Relaxed surfaces of Pd7TlB2NaCd (Pmma)

Miller indices refer to the conventional cell with roughly a = 4.2 Å, b = 4.2 Å, c = 20.6 Å. A slab's termination, or an adsorbate's site, needn't be the most stable one. Unless it was free, the lattice is the bulk crystal's, which may come from another functional.

A (001) slab (4 B, 2 Cd, 2 Na, 14 Pd and 2 Tl atoms), relaxed in RPBE:
24
Lattice="4.3003 0 0 0 4.2957 0 0 0 33.622" pbc="T T F"
Tl 2.15 3.222 7.144
Pd 0 1.074 7.489
Pd 2.15 1.074 9.456
Pd 0 3.222 9.456
B 0 1.074 9.554
Pd 0 1.074 11.65
Na 2.15 3.222 11.596
Pd 2.15 1.074 13.713
B 0 1.074 13.796
Pd 0 3.222 13.801
Cd 2.15 3.222 15.708
Pd 0 1.074 15.86
Pd 0 3.222 17.762
Cd 2.15 1.074 17.914
Pd 0 1.074 19.821
B 0 3.222 19.826
Pd 2.15 3.222 19.909
Na 2.15 1.074 22.026
Pd 0 3.222 21.972
B 0 3.222 24.068
Pd 0 1.074 24.166
Pd 2.15 3.222 24.166
Pd 0 3.222 26.133
Tl 2.15 1.074 26.478

A (001) slab with H added as an adsorbate (8 B, 4 Cd, 1 H, 4 Na, 28 Pd and 4 Tl atoms), relaxed in RPBE with the first 24 atoms held:
49
Lattice="4.3003 4.2957 0 -4.3003 4.2957 0 0 0 33.622" pbc="T T F"
Tl -2.15 3.222 5.894
Tl 2.15 3.222 5.894
Pd 0 1.074 6.239
Pd 0 5.37 6.239
Pd 0 3.222 8.206
Pd -2.15 5.37 8.206
Pd 2.15 5.37 8.206
Pd 0 7.517 8.206
B 0 1.074 8.304
B 0 5.37 8.304
Na -2.15 3.222 10.346
Na 2.15 3.222 10.346
Pd 0 1.074 10.4
Pd 0 5.37 10.4
B 0 1.074 12.546
Pd -2.15 5.37 12.463
B 0 5.37 12.546
Pd 2.15 5.37 12.463
Pd 0 3.222 12.551
Pd 0 7.517 12.551
Cd -2.15 3.222 14.458
Cd 2.15 3.222 14.458
Pd 0 1.074 14.61
Pd 0 5.37 14.61
Pd 0 3.229 16.51
Pd 0 7.511 16.51
Cd -2.133 5.37 16.664
Cd 2.133 5.37 16.664
Pd 0 1.074 18.515
B 0 3.218 18.584
Pd 0 5.37 18.584
B 0 7.521 18.584
Pd -2.15 3.222 18.654
Pd 2.15 3.222 18.654
Pd 0 3.273 20.714
Pd 0 7.466 20.714
Na -2.252 5.37 20.788
Na 2.252 5.37 20.788
Pd 0 5.37 22.723
B 0 3.201 22.836
B 0 7.538 22.836
Pd -2.15 3.222 22.888
Pd 2.15 3.222 22.888
Pd 0 1.074 23.18
H 0 5.37 24.703
Pd 0 3.537 24.873
Pd 0 7.203 24.873
Tl -2.482 5.37 25.652
Tl 2.482 5.37 25.652

A (001) slab with H added as an adsorbate (8 B, 4 Cd, 1 H, 4 Na, 28 Pd and 4 Tl atoms), relaxed in RPBE with the first 24 atoms held:
49
Lattice="4.3003 4.2957 0 -4.3003 4.2957 0 0 0 33.622" pbc="T T F"
Tl -2.15 3.222 5.894
Tl 2.15 3.222 5.894
Pd 0 1.074 6.239
Pd 0 5.37 6.239
Pd 0 3.222 8.206
Pd -2.15 5.37 8.206
Pd 2.15 5.37 8.206
Pd 0 7.517 8.206
B 0 1.074 8.304
B 0 5.37 8.304
Na -2.15 3.222 10.346
Na 2.15 3.222 10.346
Pd 0 1.074 10.4
Pd 0 5.37 10.4
B 0 1.074 12.546
Pd -2.15 5.37 12.463
B 0 5.37 12.546
Pd 2.15 5.37 12.463
Pd 0 3.222 12.551
Pd 0 7.517 12.551
Cd -2.15 3.222 14.458
Cd 2.15 3.222 14.458
Pd 0 1.074 14.61
Pd 0 5.37 14.61
Pd 0.001 3.226 16.508
Pd -0.005 7.514 16.502
Cd -2.146 5.374 16.664
Cd 2.142 5.365 16.661
Pd -0.004 1.072 18.549
Pd -2.152 3.216 18.639
B -0.002 3.218 18.572
Pd -0.003 5.369 18.58
B -0.002 7.517 18.561
Pd 2.149 3.224 18.666
Pd 0.006 3.24 20.718
Pd -0.003 7.517 20.71
Na -2.192 5.338 20.755
Na 2.174 5.389 20.79
B -0.023 3.185 22.807
Pd 2.137 3.159 22.837
Pd -0.061 5.35 22.827
B -0.014 7.491 22.796
Pd -0.009 1.031 23.006
Pd -2.182 3.202 22.983
Pd 0.024 3.244 24.857
Pd -0.137 7.348 24.925
Tl 2.114 5.318 25.214
Tl -2.208 5.296 25.38
H 0.44 7.981 26.359

A (001) slab with CO added as an adsorbate (8 B, 1 C, 4 Cd, 4 Na, 1 O, 28 Pd and 4 Tl atoms), relaxed in RPBE with the first 24 atoms held:
50
Lattice="4.3003 4.2957 0 -4.3003 4.2957 0 0 0 33.622" pbc="T T F"
Tl -2.15 3.222 5.894
Tl 2.15 3.222 5.894
Pd 0 1.074 6.239
Pd 0 5.37 6.239
Pd 0 3.222 8.206
Pd -2.15 5.37 8.206
Pd 2.15 5.37 8.206
Pd 0 7.517 8.206
B 0 1.074 8.304
B 0 5.37 8.304
Na -2.15 3.222 10.346
Na 2.15 3.222 10.346
Pd 0 1.074 10.4
Pd 0 5.37 10.4
B 0 1.074 12.546
Pd -2.15 5.37 12.463
B 0 5.37 12.546
Pd 2.15 5.37 12.463
Pd 0 3.222 12.551
Pd 0 7.517 12.551
Cd -2.15 3.222 14.458
Cd 2.15 3.222 14.458
Pd 0 1.074 14.61
Pd 0 5.37 14.61
Pd 0 3.222 16.511
Pd 0 7.517 16.498
Cd -2.15 5.37 16.67
Cd 2.15 5.37 16.67
B 0 7.519 18.544
Pd 0 1.074 18.578
B 0 3.223 18.569
Pd 0 5.37 18.58
Pd -2.149 3.222 18.671
Pd 2.149 3.222 18.671
Pd 0 3.221 20.738
Pd 0 7.517 20.704
Na -2.151 5.37 20.782
Na 2.151 5.37 20.782
B 0 3.228 22.817
B 0 7.524 22.776
Pd 0 1.061 22.938
Pd -2.168 3.225 22.935
Pd 2.168 3.225 22.935
Pd 0 5.393 22.935
Pd 0 3.23 24.871
Pd 0 7.523 25.015
Tl -2.151 5.376 25.111
Tl 2.151 5.376 25.111
C 0 7.525 26.976
O 0 7.528 28.131
